Relaxed structures from a DFT study of interstitial H in amorphous In-Ga-Sn oxide (In:Ga:Sn = 4:1:1)

They can include metastable forms and reference structures, such as a clean host or a free molecule. Learned potentials proposed many of the starting structures, and made any amorphous part.

A periodic cell (Ga10HIn40O95Sn10, charge +1), relaxed in r2SCAN:
156
Lattice="12.6577 0 0 0 12.6577 0 0 0 12.6577" pbc="T T T"
O 5.395 1.851 0.041
O 2.663 3.689 0.059
Ga 3.067 11.954 0.496
O 2.685 1.081 0.589
Sn 1.058 2.372 0.649
O 0.982 7.218 0.633
In 7.106 0.723 0.818
O 1.512 10.947 0.836
O 11.243 11.046 0.826
O 12.271 1.031 0.995
O 12.593 4.068 1.024
O 6.604 6.596 1.038
O 10.043 8.095 1.033
O 4.064 8.671 1.021
Sn 3.982 2.694 1.216
O 9.104 0.058 1.255
Ga 11.81 7.418 1.298
In 7.031 4.436 1.41
In 9.276 10.523 1.396
O 4.905 4.464 1.536
In 1.964 8.91 1.463
O 10.041 2.653 1.575
O 7.397 9.429 1.55
In 4.543 6.574 1.667
O 4.336 11.45 1.687
O 7.404 2.515 1.984
In 8.255 7.485 1.991
Sn 12.626 11.978 1.964
O 12.58 8.948 2.152
O 8.705 5.352 2.321
O 2.043 2.972 2.407
In 5.414 9.603 2.368
In 10.65 4.312 2.529
In 1.204 5.05 2.471
O 11.822 6.085 2.581
O 6.606 0.068 2.785
O 2.757 6.384 2.784
O 4.502 1.755 2.927
In 9.817 1.117 2.963
O 1.562 12.557 3.119
Ga 4.822 12.425 3.152
O 5.148 7.782 3.52
O 2.707 9.292 3.451
O 9.163 10.463 3.524
O 11.447 12.566 3.598
In 6.614 2.112 3.822
Ga 12.417 8.765 3.917
In 2.486 1.729 4.054
O 6.385 4.292 4.095
O 8.099 7.505 4.097
O 5.464 10.791 4.085
O 11.011 2.496 4.197
O 10.772 8.067 4.311
O 0.456 4.677 4.371
In 2.301 11.059 4.386
In 7.496 11.448 4.369
O 8.385 0.867 4.477
O 0.242 10.395 4.544
O 10.057 4.893 4.599
In 8.081 5.413 4.606
In 3.044 7.527 4.576
O 3.747 0.066 4.679
Ga 9.253 9.055 4.781
In 11.714 6.143 4.924
O 0.793 7.582 4.951
Ga 11.845 0.98 5.153
O 3.016 3.376 5.263
In 6.266 7.876 5.347
In 4.788 4.323 5.436
O 0.934 1.623 5.603
O 7.573 9.562 5.573
O 6.037 1.934 5.836
Ga 10.305 3.3 5.765
O 4.405 6.419 5.806
Ga 11.95 10.614 6.047
In 1.083 3.786 6.151
O 10.21 10.042 6.233
O 8.464 3.414 6.273
In 4.982 0.186 6.411
O 7.232 6.186 6.444
O 2.516 11.179 6.426
O 6.999 12.092 6.413
O 10.45 1.464 6.483
In 8.153 1.292 6.555
O 12.22 12.295 6.563
O 11.612 4.224 6.676
O 2.638 8.379 6.744
O 11.396 7.171 6.856
O 1.262 5.841 7.015
Sn 0.738 7.779 7.09
O 5.352 8.755 7.15
In 1.549 0.206 7.372
O 5.088 4.226 7.501
O 12.515 9.539 7.494
O 3.534 1.032 7.616
In 6.939 10.303 7.589
In 7.185 4.389 7.704
Sn 3.521 9.91 7.7
In 4.666 6.681 7.957
In 10.941 5.61 8.114
O 8.479 8.934 8.052
Sn 10.498 9.263 8.122
O 4.965 11.29 8.062
O 1.776 3.496 8.182
In 10.86 0.317 8.306
O 8.784 0.745 8.489
In 3.7 2.892 8.565
O 8.998 5.24 8.628
O 0.125 1.024 8.696
In 8.161 7.156 8.902
Sn 1.382 5.332 8.96
O 2.389 11.101 8.999
O 10.725 10.981 9.11
O 3.325 5.717 9.237
O 0.932 7.411 9.179
O 6.29 6.366 9.286
O 3.802 8.535 9.325
O 10.393 7.678 9.352
O 7.378 3.285 9.454
O 12.154 4.828 9.498
H 2.922 8.129 9.457
O 7.492 10.981 9.56
In 4.099 12.445 9.754
O 5.93 0.898 9.879
O 2.721 1.289 10.102
Sn 7.927 0.2 10.239
Ga 0.918 1.154 10.338
O 4.521 3.524 10.359
In 8.706 4.417 10.637
In 1.488 10.592 10.832
O 10.008 0.256 10.891
Sn 6.169 2.652 10.98
O 8.503 6.623 11.044
O 1.38 5.556 11.082
O 0.301 12.198 11.096
O 6.29 8.77 11.248
O 12.164 9.229 11.167
In 3.419 5.001 11.304
Sn 0.635 7.499 11.262
Ga 7.425 10.191 11.271
In 11.077 11.138 11.296
O 0.329 2.504 11.423
O 10.279 3.559 11.525
In 6.445 6.575 11.52
In 10.088 7.995 11.483
O 2.179 8.78 11.511
O 3.615 11.17 11.503
O 7.94 1.754 11.64
In 12.131 4.483 11.587
In 4.252 8.91 11.556
O 9.222 9.911 11.755
O 6.934 4.418 11.902
O 11.557 6.571 11.985
O 4.399 6.65 12.015
O 7.133 11.858 11.976
In 10.169 1.632 12.461

A periodic cell (Ga10HIn40O95Sn10, charge +1), relaxed in HSE06:
156
Lattice="12.6577 0 0 0 12.6577 0 0 0 12.6577" pbc="T T T"
O 5.423 1.893 0.051
O 2.709 3.683 0.05
Ga 3.062 11.951 0.493
O 2.707 1.086 0.588
Sn 1.092 2.387 0.626
O 0.972 7.27 0.606
In 7.109 0.746 0.824
O 11.238 11.063 0.847
O 1.51 10.955 0.869
O 12.316 1.046 0.971
O 12.647 4.078 0.995
O 6.6 6.6 1.042
O 10.047 8.042 1.019
O 4.041 8.66 1.03
Sn 3.998 2.7 1.224
O 9.095 0.075 1.272
Ga 11.819 7.403 1.298
In 7.02 4.436 1.398
In 9.266 10.558 1.405
In 1.944 8.927 1.486
O 10.077 2.648 1.582
O 4.912 4.469 1.574
O 7.411 9.431 1.55
In 4.532 6.57 1.675
O 4.335 11.437 1.675
O 7.412 2.533 2.003
In 8.254 7.487 1.979
Sn 12.633 12.015 1.952
O 12.57 8.918 2.175
O 8.679 5.343 2.333
In 5.423 9.591 2.348
O 2.056 2.966 2.401
In 10.611 4.315 2.548
In 1.203 5.014 2.505
O 11.809 6.052 2.569
O 6.602 0.084 2.778
O 2.745 6.366 2.795
O 4.502 1.752 2.921
In 9.81 1.119 2.972
Ga 4.827 12.41 3.136
O 1.55 12.559 3.135
O 5.133 7.788 3.522
O 2.675 9.293 3.471
O 9.147 10.465 3.527
O 11.455 12.584 3.575
In 6.606 2.109 3.829
Ga 12.406 8.765 3.934
O 5.492 10.78 4.046
In 2.503 1.727 4.05
O 8.087 7.505 4.075
O 10.991 2.49 4.2
O 6.381 4.271 4.15
O 10.763 8.068 4.332
O 0.438 4.678 4.391
In 2.272 11.062 4.393
In 7.49 11.447 4.369
O 8.38 0.851 4.476
O 10.039 4.888 4.621
In 8.068 5.426 4.587
In 3.022 7.531 4.577
O 0.227 10.385 4.574
O 3.757 0.049 4.659
Ga 9.241 9.057 4.782
In 11.7 6.144 4.909
O 0.777 7.573 4.958
Ga 11.853 0.973 5.142
O 3.014 3.391 5.241
In 6.259 7.882 5.337
In 4.765 4.365 5.444
O 0.94 1.625 5.59
O 7.568 9.545 5.575
O 6.063 1.876 5.833
Ga 10.292 3.268 5.769
O 4.381 6.441 5.824
Ga 11.942 10.603 6.077
In 1.088 3.782 6.155
O 8.474 3.371 6.316
O 10.199 10.039 6.253
In 4.973 0.173 6.4
O 7.217 6.174 6.415
O 2.526 11.203 6.421
O 6.99 12.061 6.414
O 10.441 1.416 6.462
In 8.143 1.259 6.557
O 12.241 12.289 6.557
O 11.617 4.128 6.699
O 2.591 8.412 6.738
O 11.41 7.085 6.847
O 1.268 5.833 7.02
Sn 0.714 7.757 7.093
O 5.332 8.773 7.128
In 1.558 0.225 7.361
O 5.112 4.202 7.487
O 12.464 9.496 7.504
O 3.533 1.052 7.579
In 6.918 10.297 7.596
In 7.199 4.388 7.689
Sn 3.504 9.916 7.69
In 4.682 6.715 7.97
In 10.955 5.53 8.087
O 8.453 8.948 8.074
O 4.946 11.293 8.059
O 1.805 3.515 8.177
Sn 10.458 9.309 8.154
In 10.866 0.324 8.279
O 8.79 0.743 8.502
In 3.715 2.889 8.549
O 9.011 5.252 8.629
O 0.128 1.008 8.692
In 8.193 7.161 8.916
Sn 1.406 5.343 8.957
O 2.391 11.091 8.986
O 10.721 11.016 9.117
O 3.346 5.726 9.226
O 0.935 7.405 9.172
O 6.306 6.418 9.284
O 3.806 8.54 9.305
O 10.372 7.725 9.356
H 2.931 8.139 9.445
O 7.372 3.324 9.463
O 12.183 4.845 9.497
O 7.475 10.99 9.576
In 4.108 12.434 9.758
O 5.937 0.896 9.906
O 2.723 1.257 10.067
Sn 7.934 0.199 10.251
Ga 0.923 1.144 10.331
O 4.518 3.51 10.348
In 8.704 4.432 10.641
In 1.486 10.585 10.795
O 9.992 0.249 10.94
Sn 6.173 2.661 10.973
O 8.505 6.627 11.048
O 1.404 5.57 11.071
O 0.31 12.185 11.088
Sn 0.636 7.508 11.245
O 12.173 9.244 11.153
In 3.432 5.001 11.288
O 6.272 8.791 11.291
Ga 7.427 10.201 11.287
In 11.085 11.148 11.317
O 0.374 2.517 11.405
O 10.286 3.578 11.514
In 6.451 6.596 11.525
In 10.098 7.996 11.488
O 2.182 8.784 11.46
O 3.602 11.171 11.499
O 7.94 1.767 11.633
In 12.152 4.484 11.577
In 4.238 8.899 11.568
O 9.226 9.906 11.768
O 6.935 4.429 11.902
O 11.575 6.572 11.948
O 4.411 6.638 12.016
O 7.158 11.873 11.989
In 10.138 1.661 12.457

A periodic cell (Ga10HIn40O95Sn10, charge -1), relaxed in r2SCAN:
156
Lattice="12.6577 0 0 0 12.6577 0 0 0 12.6577" pbc="T T T"
O 5.4 1.868 0.066
O 2.664 3.692 0.058
Ga 3.055 11.954 0.487
O 2.681 1.089 0.592
O 1.012 7.179 0.617
Sn 1.055 2.387 0.659
In 7.096 0.717 0.839
O 11.273 11.059 0.844
O 4.071 8.674 0.943
O 1.52 10.968 0.923
O 12.291 1.044 1.038
O 12.585 4.079 1.026
O 6.574 6.594 1.037
O 10.048 8.12 1.025
Sn 3.969 2.693 1.236
O 9.102 0.051 1.251
Ga 11.813 7.408 1.259
In 7.008 4.438 1.373
In 1.976 8.91 1.411
In 9.32 10.496 1.387
O 7.431 9.428 1.512
O 10.057 2.662 1.559
O 4.888 4.463 1.56
In 4.512 6.585 1.614
O 4.361 11.474 1.655
In 8.257 7.473 1.949
O 7.41 2.533 2.009
Sn 12.649 11.995 1.999
O 12.598 8.907 2.133
O 8.693 5.337 2.287
In 5.432 9.587 2.268
O 2.043 2.985 2.419
In 10.664 4.32 2.526
In 1.198 5.084 2.46
O 11.819 6.093 2.56
O 6.605 0.104 2.807
O 2.769 6.385 2.808
In 9.829 1.123 2.937
O 4.477 1.731 2.953
Ga 4.837 12.379 3.17
O 1.578 12.591 3.171
O 2.692 9.307 3.434
O 5.138 7.795 3.496
O 9.21 10.441 3.512
O 11.45 12.593 3.6
In 6.601 2.112 3.838
Ga 12.412 8.743 3.9
O 5.558 10.737 3.99
In 2.509 1.719 4.079
O 6.334 4.279 4.127
O 8.08 7.482 4.064
O 10.989 2.509 4.215
O 0.416 4.679 4.348
O 10.77 8.02 4.284
In 2.279 11.05 4.412
In 7.54 11.424 4.354
O 8.433 0.818 4.462
In 8.065 5.384 4.523
O 0.184 10.401 4.488
O 10.043 4.898 4.561
In 3.061 7.576 4.584
O 3.785 12.646 4.725
Ga 9.315 9.061 4.797
In 11.697 6.134 4.982
O 0.799 7.599 4.973
Ga 11.802 0.992 5.171
O 2.997 3.414 5.242
In 6.277 7.889 5.298
In 4.729 4.449 5.458
O 0.897 1.654 5.604
O 7.651 9.544 5.58
O 6.122 1.832 5.843
Ga 10.295 3.344 5.784
O 4.411 6.51 5.863
In 1.05 3.801 6.125
H 4.366 9.942 6.114
Ga 12.06 10.609 6.099
O 8.452 3.38 6.236
O 10.31 9.985 6.255
O 7.265 6.08 6.387
O 2.104 11.209 6.441
O 7.055 12.027 6.411
In 5.028 0.162 6.466
In 8.193 1.243 6.529
O 10.449 1.533 6.528
O 12.12 12.324 6.578
O 11.543 4.37 6.677
O 11.392 7.231 6.872
O 2.662 8.292 6.861
O 1.24 5.803 7.003
Sn 0.756 7.751 7.126
In 1.485 0.321 7.387
O 5.119 4.016 7.44
O 5.986 8.373 7.371
O 3.501 1.056 7.559
O 12.601 9.542 7.551
Sn 3.411 10.072 7.643
In 6.999 10.298 7.638
In 7.162 4.251 7.68
In 4.409 7.018 8.132
O 4.987 11.376 8.119
O 1.707 3.434 8.15
In 10.848 5.755 8.219
O 8.588 8.954 8.207
Sn 10.58 9.214 8.165
In 10.832 0.299 8.331
In 7.649 7.178 8.26
O 8.762 0.715 8.492
In 3.67 2.908 8.545
O 8.856 5.402 8.592
O 0.065 1.056 8.742
Sn 1.298 5.261 8.951
O 2.34 11.265 8.973
O 10.769 10.967 9.13
O 3.268 5.591 9.168
O 0.834 7.307 9.176
O 3.904 8.813 9.226
O 6.126 6.311 9.345
O 10.613 7.66 9.418
O 7.439 3.266 9.479
O 12.064 4.755 9.486
O 7.501 10.986 9.596
In 4.089 12.481 9.777
O 5.941 0.915 9.914
O 2.704 1.342 10.08
Sn 7.916 0.197 10.261
Ga 0.908 1.156 10.363
O 4.52 3.493 10.351
In 8.678 4.557 10.605
In 1.472 10.565 10.736
O 10.012 0.26 10.888
Sn 6.182 2.668 10.991
O 1.345 5.515 11.066
O 12.261 9.295 11.136
O 0.337 12.205 11.139
O 8.514 6.569 11.249
Sn 0.646 7.5 11.234
In 3.407 4.982 11.26
O 6.291 8.783 11.31
Ga 7.439 10.18 11.298
In 11.107 11.146 11.312
O 0.298 2.508 11.442
In 10.021 7.963 11.43
In 4.219 8.894 11.358
O 10.219 3.609 11.514
In 6.45 6.612 11.482
O 3.564 11.206 11.485
In 12.09 4.492 11.593
O 2.165 8.797 11.555
O 7.937 1.737 11.677
O 9.252 9.919 11.754
O 6.896 4.41 11.895
O 4.378 6.634 11.969
O 11.562 6.608 11.996
O 7.131 11.851 11.998
In 10.11 1.677 12.425

A periodic cell (Ga10HIn40O95Sn10, charge -1), relaxed in HSE06:
156
Lattice="12.6577 0 0 0 12.6577 0 0 0 12.6577" pbc="T T T"
O 2.712 3.684 0.045
O 5.423 1.902 0.079
Ga 3.052 11.953 0.49
O 2.705 1.093 0.592
Sn 1.092 2.402 0.632
O 0.997 7.24 0.586
In 7.101 0.733 0.845
O 11.271 11.077 0.855
O 12.344 1.058 1.012
O 12.638 4.086 0.992
O 6.564 6.597 1.041
O 10.046 8.084 1.02
O 4.046 8.665 0.952
O 1.519 10.974 0.951
Sn 3.984 2.699 1.247
O 9.094 0.063 1.269
Ga 11.818 7.395 1.257
In 6.994 4.436 1.359
In 1.959 8.923 1.436
In 9.32 10.515 1.393
O 7.442 9.428 1.518
O 10.098 2.656 1.566
O 4.893 4.465 1.599
In 4.498 6.581 1.613
O 4.356 11.459 1.654
In 8.25 7.471 1.94
O 7.419 2.548 2.025
Sn 12.655 12.03 1.985
O 12.588 8.878 2.161
In 5.437 9.576 2.248
O 8.667 5.33 2.284
O 2.056 2.981 2.41
In 10.617 4.335 2.53
In 1.188 5.047 2.496
O 11.813 6.059 2.541
O 6.597 0.117 2.802
O 2.746 6.375 2.797
In 9.824 1.128 2.946
O 4.474 1.729 2.952
Ga 4.84 12.363 3.162
O 1.567 12.593 3.187
O 5.12 7.802 3.494
O 2.661 9.303 3.458
O 9.205 10.44 3.51
O 11.462 12.616 3.579
In 6.591 2.106 3.839
Ga 12.401 8.727 3.922
O 8.052 7.465 4.046
O 5.583 10.725 3.959
In 2.518 1.719 4.076
O 10.966 2.506 4.229
O 6.332 4.257 4.182
O 10.759 8.001 4.307
O 0.403 4.684 4.374
In 2.249 11.051 4.418
In 7.539 11.418 4.352
O 8.434 0.795 4.461
In 8.046 5.39 4.515
O 0.168 10.382 4.512
O 10.016 4.894 4.565
In 3.044 7.565 4.574
O 3.788 12.626 4.708
Ga 9.32 9.068 4.801
In 11.678 6.116 5.009
O 0.789 7.586 4.988
Ga 11.805 0.997 5.163
O 2.99 3.43 5.219
In 6.272 7.903 5.276
In 4.714 4.463 5.478
O 0.896 1.667 5.597
O 7.659 9.53 5.566
O 6.14 1.778 5.832
Ga 10.283 3.331 5.797
O 4.391 6.517 5.858
In 1.057 3.805 6.135
H 4.363 9.959 6.128
Ga 12.056 10.604 6.119
O 8.454 3.341 6.273
O 10.31 9.974 6.27
O 7.266 6.065 6.389
O 2.103 11.219 6.441
O 7.054 11.998 6.412
In 5.019 0.145 6.452
In 8.192 1.212 6.527
O 10.446 1.511 6.527
O 12.125 12.325 6.565
O 11.525 4.363 6.682
O 11.398 7.206 6.881
O 2.642 8.308 6.876
O 1.23 5.804 7.012
Sn 0.747 7.747 7.13
O 5.991 8.375 7.34
In 1.49 0.33 7.37
O 5.138 3.979 7.432
O 3.487 1.078 7.495
O 12.577 9.525 7.559
Sn 3.405 10.079 7.642
In 6.995 10.291 7.642
In 7.174 4.238 7.675
In 4.418 7.052 8.139
O 4.975 11.398 8.116
O 1.736 3.463 8.15
In 10.854 5.752 8.232
In 7.65 7.172 8.228
O 8.577 8.95 8.202
Sn 10.565 9.23 8.183
In 10.839 0.297 8.309
O 8.769 0.706 8.502
In 3.677 2.883 8.535
O 8.862 5.411 8.601
O 0.072 1.037 8.731
Sn 1.317 5.28 8.952
O 2.35 11.253 8.969
O 10.759 10.982 9.129
O 3.278 5.631 9.166
O 0.824 7.309 9.174
O 3.943 8.839 9.218
O 6.133 6.369 9.353
O 10.596 7.679 9.421
O 7.43 3.291 9.49
O 12.089 4.771 9.482
O 7.488 10.988 9.605
In 4.101 12.459 9.79
O 5.947 0.909 9.944
O 2.715 1.311 10.034
Sn 7.921 0.194 10.269
Ga 0.919 1.148 10.349
O 4.518 3.487 10.334
In 8.673 4.564 10.612
In 1.471 10.563 10.711
O 9.996 0.252 10.929
Sn 6.179 2.674 10.987
O 1.363 5.532 11.058
O 12.275 9.316 11.117
O 0.345 12.198 11.122
In 3.418 4.986 11.242
Sn 0.644 7.516 11.221
O 8.512 6.559 11.273
Ga 7.444 10.186 11.308
In 11.113 11.15 11.32
O 0.354 2.524 11.416
In 10.016 7.948 11.437
O 6.277 8.802 11.353
In 4.212 8.885 11.358
O 10.228 3.62 11.502
In 6.453 6.632 11.485
O 2.172 8.8 11.5
O 3.557 11.212 11.488
In 12.112 4.491 11.581
O 7.934 1.744 11.673
O 9.256 9.905 11.759
O 6.89 4.412 11.895
O 4.388 6.622 11.973
O 11.575 6.61 11.97
O 7.157 11.861 12.007
In 10.073 1.703 12.42

A periodic cell (Ga10HIn40O95Sn10, charge +1), relaxed in r2SCAN:
156
Lattice="12.6577 0 0 0 12.6577 0 0 0 12.6577" pbc="T T T"
O 5.393 1.858 0.071
O 2.688 3.755 0.177
O 2.741 1.115 0.537
Ga 3.167 11.995 0.501
O 1.001 7.213 0.634
Sn 1.095 2.363 0.689
O 1.568 11.023 0.777
In 7.077 0.709 0.875
O 4.069 8.63 0.926
O 11.242 11.042 0.874
O 12.316 1.029 1.023
O 12.604 4.039 1.021
O 6.618 6.569 1.022
O 10.078 8.057 1.023
O 9.089 0.055 1.299
Sn 4.01 2.705 1.287
Ga 11.847 7.439 1.286
In 7.044 4.423 1.436
In 1.997 8.962 1.396
In 9.277 10.517 1.412
O 7.418 9.412 1.518
O 10.036 2.603 1.631
O 4.934 4.456 1.643
In 4.542 6.565 1.619
O 4.432 11.47 1.656
O 7.375 2.502 2.034
In 8.275 7.473 1.955
Sn 0.008 11.965 1.981
O 12.633 8.988 2.144
O 8.738 5.345 2.293
In 5.422 9.577 2.281
In 1.233 5.059 2.445
O 2.059 2.941 2.457
In 10.672 4.301 2.473
O 11.845 6.08 2.553
O 6.599 0.067 2.849
O 2.809 6.341 2.813
In 9.846 1.054 3.03
O 4.498 1.727 2.98
Ga 4.831 12.362 3.206
O 1.608 12.499 3.174
O 2.718 9.383 3.428
O 5.168 7.775 3.465
O 9.158 10.482 3.523
O 11.492 12.496 3.635
In 6.616 2.094 3.891
Ga 12.466 8.788 3.911
O 5.47 10.708 4.05
In 2.52 1.704 4.099
O 6.442 4.306 4.116
O 8.129 7.511 4.057
O 11.085 2.408 4.227
O 0.473 4.643 4.339
O 10.807 8.101 4.284
In 7.472 11.411 4.41
O 8.382 0.81 4.518
In 3.079 7.614 4.523
O 10.1 4.819 4.557
In 8.149 5.438 4.594
In 2.316 11.054 4.59
O 3.78 0.036 4.74
O 0.305 10.358 4.664
In 11.722 6.13 4.826
Ga 9.288 9.074 4.765
O 0.814 7.531 4.877
Ga 11.883 0.91 5.2
In 4.752 4.519 5.281
In 6.3 7.915 5.303
O 3.087 3.358 5.356
O 7.631 9.553 5.585
O 0.985 1.602 5.662
Ga 10.331 3.22 5.752
O 4.444 6.548 5.811
O 6.062 1.864 5.905
In 1.072 3.78 6.134
Ga 11.964 10.606 6.128
O 8.497 3.359 6.234
O 10.203 10.068 6.247
In 4.915 0.165 6.534
O 10.405 1.357 6.46
O 7.38 6.246 6.456
O 6.906 12.027 6.473
In 8.109 1.238 6.584
O 2.572 8.499 6.58
O 12.294 12.281 6.647
O 11.635 4.104 6.694
O 2.618 11.35 6.67
O 11.446 7.024 6.76
O 1.378 5.804 7
Sn 0.746 7.712 7.01
O 5.373 8.861 7.042
O 5.231 4.403 7.324
In 1.551 0.437 7.543
O 12.431 9.406 7.482
In 7.282 4.378 7.633
In 6.908 10.282 7.658
O 3.673 1.199 7.844
Sn 3.552 9.785 7.789
In 4.695 6.76 8.032
In 10.978 5.538 8.087
O 8.442 8.926 8.107
Sn 10.448 9.241 8.128
O 1.773 3.411 8.165
In 10.772 0.265 8.286
In 3.835 3.246 8.296
O 4.841 11.284 8.26
O 8.723 0.722 8.527
O 9.052 5.139 8.632
O 12.534 1.221 8.717
In 8.203 7.074 8.839
Sn 1.395 5.29 8.952
O 1.882 10.117 9.015
O 3.41 5.423 9.137
O 0.894 7.355 9.136
H 1.509 9.219 9.088
O 10.682 10.946 9.115
O 3.986 8.397 9.241
O 6.335 6.331 9.295
O 10.377 7.587 9.265
O 7.295 3.331 9.448
O 12.183 4.761 9.489
O 7.445 10.948 9.631
O 2.136 0.169 9.716
In 4.202 12.624 9.8
O 6.013 0.897 9.934
Sn 7.94 0.146 10.31
Ga 0.599 1.052 10.361
O 4.325 3.163 10.361
In 8.72 4.343 10.643
O 9.951 0.184 10.952
Sn 6.157 2.652 10.995
O 1.438 5.561 11.049
O 8.543 6.535 11.033
In 1.592 10.854 10.964
Sn 0.646 7.505 11.245
O 11.98 9.077 11.221
O 0.058 12.153 11.199
In 3.432 4.859 11.261
In 4.163 8.686 11.344
O 6.253 8.716 11.326
Ga 7.365 10.145 11.345
In 10.977 11.012 11.318
O 0.56 2.529 11.4
O 10.315 3.471 11.519
In 6.486 6.561 11.512
In 10.106 7.91 11.465
O 3.664 11.291 11.458
In 12.16 4.444 11.574
O 2.097 8.895 11.585
O 7.933 1.758 11.673
O 9.172 9.832 11.779
O 6.904 4.389 11.912
O 4.404 6.526 11.955
O 11.596 6.484 11.971
O 7.133 11.834 12.047
In 10.085 1.575 12.517

A periodic cell (Ga10HIn40O95Sn10, charge +1), relaxed in HSE06:
156
Lattice="12.6577 0 0 0 12.6577 0 0 0 12.6577" pbc="T T T"
O 5.417 1.897 0.077
O 2.721 3.728 0.151
Ga 3.155 11.997 0.506
O 2.756 1.119 0.559
O 0.991 7.26 0.606
Sn 1.12 2.373 0.67
O 1.564 11.021 0.806
In 7.078 0.726 0.875
O 4.05 8.61 0.938
O 11.238 11.055 0.894
O 12.363 1.034 1.007
O 12.651 4.049 0.999
O 6.609 6.574 1.029
O 10.083 8.002 1.013
O 9.083 0.078 1.309
Sn 4.021 2.706 1.288
Ga 11.858 7.425 1.292
In 7.027 4.422 1.427
In 1.985 8.973 1.416
In 9.265 10.556 1.417
O 7.427 9.415 1.516
O 10.083 2.599 1.634
In 4.532 6.563 1.639
O 4.931 4.462 1.652
O 4.413 11.45 1.657
In 8.273 7.479 1.942
O 7.389 2.516 2.037
Sn 0.013 11.992 1.976
O 12.628 8.953 2.168
O 8.714 5.34 2.29
In 5.427 9.565 2.265
O 2.07 2.942 2.451
In 10.633 4.319 2.473
In 1.231 5.018 2.492
O 11.843 6.051 2.55
O 6.593 0.08 2.835
O 2.79 6.332 2.819
In 9.847 1.061 3.036
O 4.496 1.725 2.971
Ga 4.834 12.349 3.194
O 1.596 12.504 3.191
O 5.153 7.779 3.474
O 2.691 9.372 3.453
O 9.144 10.482 3.52
O 11.498 12.514 3.618
In 6.613 2.087 3.881
Ga 12.457 8.78 3.93
O 8.119 7.51 4.033
O 5.498 10.704 4.013
In 2.533 1.705 4.096
O 6.438 4.285 4.143
O 11.07 2.396 4.242
O 10.799 8.093 4.308
O 0.462 4.644 4.371
In 7.47 11.41 4.407
O 8.377 0.8 4.51
In 3.063 7.604 4.532
O 10.08 4.814 4.56
In 8.134 5.445 4.567
In 2.29 11.056 4.585
O 3.787 0.021 4.727
O 0.288 10.349 4.677
In 11.708 6.123 4.829
Ga 9.279 9.074 4.761
O 0.798 7.524 4.895
Ga 11.888 0.905 5.197
O 3.086 3.373 5.33
In 4.759 4.52 5.307
In 6.297 7.913 5.298
O 7.625 9.542 5.574
O 0.994 1.601 5.661
Ga 10.319 3.198 5.759
O 4.429 6.543 5.825
O 6.076 1.829 5.883
In 1.078 3.774 6.148
Ga 11.959 10.598 6.144
O 8.505 3.329 6.283
O 10.198 10.065 6.256
O 7.353 6.223 6.407
In 4.916 0.167 6.517
O 10.394 1.322 6.454
O 6.899 12.011 6.47
In 8.107 1.218 6.58
O 2.552 8.489 6.593
O 12.302 12.275 6.637
O 11.631 4.051 6.707
O 2.607 11.343 6.654
O 11.454 6.972 6.769
O 1.363 5.801 7.013
Sn 0.729 7.7 7.017
O 5.361 8.875 7.022
O 5.248 4.37 7.332
In 1.552 0.425 7.53
O 12.398 9.379 7.484
In 7.296 4.396 7.633
In 6.893 10.279 7.656
O 3.687 1.206 7.827
Sn 3.546 9.782 7.772
In 4.703 6.776 8.039
In 10.987 5.486 8.074
O 8.423 8.933 8.101
Sn 10.422 9.273 8.142
O 1.796 3.436 8.168
O 4.822 11.287 8.242
In 10.768 0.268 8.273
In 3.844 3.244 8.307
O 8.719 0.707 8.533
O 9.057 5.175 8.635
O 12.531 1.198 8.712
In 8.226 7.101 8.882
Sn 1.413 5.308 8.955
O 1.884 10.108 8.993
O 3.421 5.441 9.133
O 0.902 7.363 9.139
H 1.514 9.214 9.072
O 10.675 10.967 9.118
O 4.006 8.414 9.23
O 6.35 6.371 9.29
O 10.358 7.636 9.278
O 7.309 3.364 9.46
O 12.206 4.779 9.488
O 7.426 10.948 9.641
O 2.143 0.18 9.679
In 4.205 12.628 9.777
O 6.011 0.899 9.96
Sn 7.941 0.139 10.316
Ga 0.604 1.043 10.351
O 4.358 3.194 10.353
In 8.725 4.37 10.644
In 1.616 10.853 10.931
O 9.939 0.178 10.987
Sn 6.174 2.664 10.99
O 1.457 5.575 11.04
O 8.544 6.55 11.044
Sn 0.643 7.518 11.236
O 11.976 9.083 11.229
O 0.08 12.13 11.177
In 3.436 4.862 11.254
In 4.156 8.638 11.34
In 10.988 11.019 11.336
O 0.569 2.52 11.389
O 6.24 8.725 11.355
Ga 7.364 10.148 11.358
O 10.314 3.494 11.515
In 6.494 6.57 11.524
In 10.123 7.917 11.476
O 3.641 11.343 11.451
In 12.177 4.444 11.567
O 2.107 8.904 11.55
O 7.934 1.758 11.666
O 9.175 9.835 11.793
O 6.92 4.399 11.915
O 11.613 6.48 11.935
O 4.418 6.514 11.951
O 7.15 11.842 12.055
In 10.051 1.605 12.508
